Relaxed structures from a DFT study of gaseous RuBr4; name: ruthenium tetrabromide

They can include metastable forms and fragments. An ion may have rearranged or come apart. Learned potentials proposed many of the starting structures.

The neutral form of RuBr4 (4 Br and 1 Ru atoms, singlet), relaxed in ωB97X-D3(BJ):
5
pbc="F F F"
Ru 0 0 0
Br -0.552 1.727 -1.406
Br -1.045 0.295 2.021
Br 2.273 -0.035 0.312
Br -0.675 -1.987 -0.926

The cation of RuBr4 (4 Br and 1 Ru atoms, charge +1, doublet), relaxed in ωB97X-D3(BJ):
5
pbc="F F F"
Ru 0 0.001 0
Br -0.543 1.67 -1.407
Br -1.005 0.306 1.989
Br 2.224 -0.038 0.334
Br -0.676 -1.939 -0.916

The anion of RuBr4 (4 Br and 1 Ru atoms, charge -1, quartet), relaxed in ωB97X-D3(BJ):
5
pbc="F F F"
Ru 0.001 -0.002 -0.002
Br 0.077 1.243 -2.071
Br -0.572 -0.612 2.265
Br 2.12 0.918 0.708
Br -1.626 -1.547 -0.9
